Relaxed crystal structures

HgCl2 (Cmc21), relaxed in r2SCAN+rVV10:
{"group": "Cmc2_1", "cell": {"a": 4.528, "b": 6.459, "c": 11.277}, "sites": [["Hg", "4a", 0, 0.3232, 0], ["Cl", "4a", 0, 0.0371, 0.1296], ["Cl", "4a", 0, 0.3912, 0.3701]]}

Mg3As2Cl12 (P3), relaxed in r2SCAN+rVV10:
{"group": "P3", "cell": {"a": 6.282, "c": 13.045}, "sites": [["Mg", "1a", 0, 0, 0.0011], ["Mg", "1b", "1/3", "2/3", 0.0003], ["Mg", "1c", "2/3", "1/3", 0], ["Cl", "3d", 0.3345, -0.0001, 0.1026], ["Cl", "3d", 0.3326, 0.3312, 0.893], ["Cl", "3d", 0.3093, 0.3068, 0.3396], ["As", "1a", 0, 0, 0.418], ["Cl", "3d", 0.6239, 0.635, 0.6064], ["As", "1b", "1/3", "2/3", 0.6845]]}

Mg3As2Cl12 (Cm), relaxed in r2SCAN+rVV10:
{"group": "Cm", "cell": {"a": 6.279, "b": 10.851, "c": 13.488, "beta": 89.42}, "sites": [["Mg", "2a", 0, 0, 0], ["Mg", "4b", -0.0001, 0.3335, -0.0007], ["Cl", "2a", 0.3328, 0, 0.1008], ["Cl", "4b", 0.8301, 0.1677, 0.1011], ["Cl", "2a", 0.6711, 0, 0.8982], ["Cl", "4b", 0.1677, 0.1672, 0.898], ["As", "2a", -0.0036, 0, 0.311], ["Cl", "2a", 0.6937, 0, 0.3906], ["Cl", "4b", 0.1545, 0.1547, 0.3822], ["As", "2a", 0.3348, 0, 0.6895], ["Cl", "2a", 0.0155, 0, 0.6273], ["Cl", "4b", 0.4773, 0.1548, 0.6105]]}

Mg3As2Cl12 (P3), relaxed in r2SCAN+rVV10:
{"group": "P3", "cell": {"a": 6.308, "c": 12.378}, "sites": [["Mg", "3d", 0.3336, -0.0001, 0], ["Cl", "1a", 0, 0, 0.109], ["Cl", "1b", "1/3", "2/3", 0.1105], ["Cl", "1c", "2/3", "1/3", 0.1104], ["Cl", "3d", 0.3336, 0.333, 0.89], ["Cl", "3d", 0.3134, 0.2982, 0.3597], ["As", "1a", 0, 0, 0.4454], ["Cl", "3d", 0.6325, 0.6529, 0.6385], ["As", "1b", "1/3", "2/3", 0.5529]]}

Mg3As2Cl12 (P3), relaxed in r2SCAN+rVV10:
{"group": "P3", "cell": {"a": 6.27, "c": 12.885}, "sites": [["Mg", "3d", 0.3336, 0, 0], ["Cl", "1a", 0, 0, 0.1054], ["Cl", "1b", "1/3", "2/3", 0.1066], ["Cl", "1c", "2/3", "1/3", 0.1068], ["Cl", "3d", 0.3337, 0.333, 0.8937], ["Cl", "3d", 0.3087, 0.0027, 0.3477], ["As", "1a", 0, 0, 0.4282], ["Cl", "3d", 0.6396, 0.6641, 0.6508], ["As", "1b", "1/3", "2/3", 0.5705]]}
